Relaxed surfaces of Pd5GaP (P4/mmm)

Miller indices refer to the conventional cell with roughly a = 3.9 Å, c = 6.8 Å. A slab's termination, or an adsorbate's site, needn't be the most stable one. Unless it was free, the lattice is the bulk crystal's, which may come from another functional.

A (001) slab (4 Ga, 4 P and 20 Pd atoms), relaxed in r2SCAN with the first 10 atoms held:
28
Lattice="5.5135 0 0 0 5.5135 0 0 0 25.8925" pbc="T T F"
P 0 0 10.537
P 2.757 2.757 10.537
Pd 1.378 1.378 11.958
Pd 4.135 1.378 11.958
Pd 1.378 4.135 11.958
Pd 4.135 4.135 11.958
Pd 0 0 13.935
Ga 2.757 0 13.935
Ga 0 2.757 13.935
Pd 2.757 2.757 13.935
Pd 0 0 7.083
Pd 2.757 2.757 7.083
Ga 2.757 0 7.284
Ga 0 2.757 7.284
Pd 1.379 1.378 9.095
Pd 4.135 1.379 9.095
Pd 1.378 4.135 9.095
Pd 4.135 4.135 9.095
Pd 1.692 1.064 15.949
Pd 4.449 1.692 15.949
Pd 1.064 3.821 15.949
Pd 3.821 4.449 15.949
P 0 0 17.418
P 2.757 2.757 17.418
Pd 3.718 0.961 18.541
Pd 0.961 1.796 18.541
Pd 4.552 3.718 18.541
Pd 1.796 4.552 18.541

A (112) slab (5 Ga, 5 P and 25 Pd atoms), relaxed in r2SCAN:
35
Lattice="5.5135 0 0 0 8.7503 0 0 0 23.1936" pbc="T T F"
Pd 1.389 2.905 7.216
Pd 4.124 2.905 7.216
P 2.757 0.903 7.312
Pd 0 5.239 7.379
Ga 2.757 5.257 7.447
Pd 1.407 7.673 7.503
Pd 4.107 7.673 7.503
Pd 1.375 1.109 9.257
Pd 4.138 1.109 9.257
P 0 7.919 9.388
Ga 0 3.493 9.451
Pd 2.757 3.494 9.54
Pd 1.376 5.922 9.647
Pd 4.137 5.922 9.647
Pd 1.372 8.141 11.39
Pd 4.142 8.141 11.39
Pd 0 1.802 11.597
Ga 2.757 1.802 11.597
P 2.757 6.178 11.597
Pd 1.372 4.214 11.804
Pd 4.142 4.214 11.804
Pd 1.376 6.433 13.546
Pd 4.137 6.433 13.546
Ga 0 0.112 13.743
Pd 2.757 0.11 13.653
P 0 4.436 13.806
Pd 1.375 2.496 13.937
Pd 4.138 2.496 13.937
Pd 1.407 4.682 15.69
Pd 4.107 4.682 15.69
Ga 2.757 7.098 15.747
Pd 0 7.117 15.815
P 2.757 2.702 15.881
Pd 1.389 0.7 15.978
Pd 4.124 0.7 15.978

A (100) slab (4 Ga, 4 P and 20 Pd atoms), relaxed in r2SCAN with the first 14 atoms held:
28
Lattice="3.8986 0 0 0 6.7948 0 0 0 27.9252" pbc="T T F"
Pd 0 0 11.039
Pd 1.949 1.977 11.039
P 0 3.397 11.039
Pd 1.949 4.818 11.039
Ga 1.949 0 12.988
Pd 0 1.977 12.988
Pd 0 4.818 12.988
Pd 0 0 14.937
Pd 1.949 1.977 14.937
P 0 3.397 14.937
Pd 1.949 4.818 14.937
Ga 1.949 0 16.887
Pd 0 1.977 16.887
Pd 0 4.818 16.887
Pd 1.949 2.027 7.15
P 0 3.397 7.154
Pd 1.949 4.768 7.15
Pd 0 0 7.268
Ga 1.949 0 9.013
Pd 0 1.989 9.107
Pd 0 4.806 9.107
Pd 0 0 18.7
Pd 1.949 2.005 18.847
Pd 1.949 4.79 18.847
P 0 3.397 19.019
Ga 1.949 0 20.617
Pd 0 1.715 20.779
Pd 0 5.079 20.779

A (101) slab (8 Ga, 8 P and 40 Pd atoms), relaxed in r2SCAN:
56
Lattice="3.8986 0 0 0 15.6677 0 0 0 27.8062" pbc="T T F"
Pd 0 15.625 7.326
Pd 0 13.023 7.936
Pd 0 5.482 8.072
Pd 1.949 1.781 8.189
Pd 1.949 9.546 8.201
P 0 3.05 8.747
P 0 10.761 8.694
Ga 1.949 14.685 8.832
Ga 1.949 6.887 8.965
Pd 1.949 4.214 9.508
Pd 1.949 11.994 9.486
Pd 0 8.408 9.72
Pd 0 0.73 9.841
Pd 0 13.673 10.598
Pd 0 5.822 10.736
Pd 0 10.947 11.109
Pd 0 3.165 11.189
Pd 1.949 15.414 11.518
Pd 1.949 7.599 11.563
P 0 0.998 12.193
P 0 8.823 12.161
Ga 1.949 12.714 12.169
Ga 1.949 4.851 12.267
Pd 1.949 2.233 12.916
Pd 1.949 10.102 12.859
Pd 0 14.482 13.219
Pd 0 6.637 13.285
Pd 0 3.939 13.946
Pd 0 11.801 13.861
Pd 0 9.103 14.521
Pd 0 1.258 14.587
Pd 1.949 5.639 14.947
Pd 1.949 13.507 14.89
Ga 1.949 10.889 15.539
Ga 1.949 3.026 15.637
P 0 6.917 15.645
P 0 14.743 15.613
Pd 1.949 8.141 16.244
Pd 1.949 0.327 16.288
Pd 0 12.576 16.617
Pd 0 4.794 16.698
Pd 0 9.919 17.07
Pd 0 2.067 17.208
Pd 0 15.011 17.965
Pd 0 7.333 18.087
Pd 1.949 3.747 18.32
Pd 1.949 11.527 18.299
Ga 1.949 8.854 18.842
Ga 1.949 1.056 18.974
P 0 4.98 19.112
P 0 12.691 19.059
Pd 1.949 6.195 19.605
Pd 1.949 13.96 19.617
Pd 0 10.258 19.734
Pd 0 2.717 19.87
Pd 0 0.116 20.48

A (113) slab (12 Ga, 12 P and 60 Pd atoms), relaxed in r2SCAN:
84
Lattice="5.5135 0 0 0 21.4072 0 0 0 24.7802" pbc="T T F"
Pd 2.757 19.016 7.38
Ga 0 19.471 7.466
Pd 1.372 0.196 7.826
Pd 4.141 0.196 7.826
Pd 1.391 11.041 7.865
Pd 4.123 11.041 7.865
P 0 2.156 8.007
P 2.757 12.931 8.072
Pd 1.364 4.124 8.331
Pd 4.15 4.124 8.331
Pd 1.359 14.866 8.286
Pd 4.154 14.866 8.286
Pd 0 17.262 8.718
Ga 2.757 17.008 8.883
Pd 2.757 6.345 8.963
Ga 0 6.366 9.028
Pd 1.362 8.685 9.464
Pd 4.151 8.685 9.464
P 0 10.681 9.663
Pd 1.389 19.522 9.663
Pd 4.124 19.522 9.663
P 2.757 0.089 9.779
Pd 1.374 1.974 9.966
Pd 4.14 1.974 9.966
Pd 1.368 12.742 10.034
Pd 4.146 12.742 10.034
Ga 0 14.994 10.588
Pd 2.757 15.034 10.636
Ga 2.757 4.309 10.659
Pd 0 4.241 10.76
Pd 1.371 6.611 11.335
Pd 4.142 6.611 11.335
Pd 1.364 17.331 11.253
Pd 4.149 17.331 11.253
P 2.757 8.574 11.432
Pd 1.378 10.522 11.634
Pd 4.135 10.522 11.634
P 0 19.351 11.605
Pd 1.387 21.32 11.8
Pd 4.127 21.32 11.8
Pd 2.757 2.286 12.333
Ga 2.757 12.86 12.346
Ga 0 2.211 12.435
Pd 0 12.784 12.447
Pd 1.37 15.157 12.98
Pd 4.144 15.157 12.98
Pd 1.378 4.549 13.146
Pd 4.135 4.549 13.146
P 2.757 17.127 13.175
P 0 6.496 13.348
Pd 1.385 8.459 13.445
Pd 4.128 8.459 13.445
Pd 1.392 19.147 13.527
Pd 4.121 19.147 13.527
Pd 2.757 10.829 14.021
Pd 0 0.036 14.144
Ga 0 10.762 14.122
Ga 2.757 0.077 14.192
Pd 1.389 2.329 14.746
Pd 4.124 2.329 14.746
Pd 1.383 13.096 14.814
Pd 4.131 13.096 14.814
P 0 14.981 15.001
P 2.757 4.389 15.118
Pd 1.368 16.955 15.117
Pd 4.146 16.955 15.117
Pd 1.394 6.385 15.316
Pd 4.119 6.385 15.316
Pd 0 8.726 15.817
Ga 2.757 8.704 15.752
Ga 0 19.47 15.897
Pd 2.757 19.216 16.062
Pd 1.393 10.947 16.449
Pd 4.12 10.947 16.449
Pd 1.397 0.204 16.495
Pd 4.116 0.204 16.495
P 0 2.14 16.708
P 2.757 12.914 16.774
Pd 1.366 4.029 16.915
Pd 4.147 4.029 16.915
Pd 1.384 14.874 16.954
Pd 4.129 14.874 16.954
Ga 2.757 17.007 17.314
Pd 0 17.461 17.4

A (111) slab (8 Ga, 8 P and 40 Pd atoms), relaxed in r2SCAN:
56
Lattice="7.8338 0 0 -3.8804 10.3217 0 0 0 24.4981" pbc="T T F"
P 2.784 1.074 7.319
Pd 0.682 1.751 7.907
Pd -0.344 4.339 8.034
Pd -1.152 6.859 7.992
Pd -2.205 9.481 7.962
Pd 5.827 2.216 8.507
Pd 4.016 7.28 8.467
Ga 4.934 4.816 8.605
Ga 3.044 10.003 8.554
Pd 3.194 2.786 8.8
Pd 4.181 0.128 8.854
Pd 2.213 5.347 9.016
Pd 1.444 7.948 8.958
P 1.014 3.394 9.622
P -0.794 8.436 9.589
Pd -0.187 1.419 10.442
Pd -2.125 6.566 10.514
Pd -3.196 9.083 10.469
Pd -1.242 3.944 10.565
Ga 4.903 1.874 10.923
Pd 3.917 4.482 11.05
Ga 3.001 7.03 10.976
Pd 1.965 9.697 11.028
Pd 2.309 2.274 11.388
Pd -0.707 9.975 11.43
Pd 1.226 4.808 11.526
Pd 0.37 7.428 11.461
P 1.009 0.363 12.2
P -0.936 5.555 12.298
Pd 6.681 1.109 12.972
Pd 3.657 8.811 13.037
Pd 5.598 3.643 13.11
Pd 4.734 6.264 13.068
Pd 3.99 1.435 13.448
Pd 2.062 6.543 13.47
Ga 1.025 9.21 13.522
Ga 3.004 4.044 13.575
Pd 1.315 1.974 13.933
Pd -0.611 7.156 14.029
Pd -1.683 9.674 13.984
Pd 0.26 4.499 14.056
P -0.941 2.524 14.876
P 4.821 7.803 14.909
Pd 5.694 0.57 15.482
Pd 2.582 8.291 15.54
Pd 3.726 5.79 15.644
Pd 4.713 3.132 15.698
Ga 2.973 1.101 15.893
Ga 0.982 6.237 15.944
Pd 2.08 3.702 15.991
Pd 0.01 8.96 16.031
Pd 0.417 1.579 16.464
Pd -1.602 6.759 16.536
Pd -2.655 9.38 16.506
Pd -0.609 4.167 16.591
P 5.122 4.844 17.179
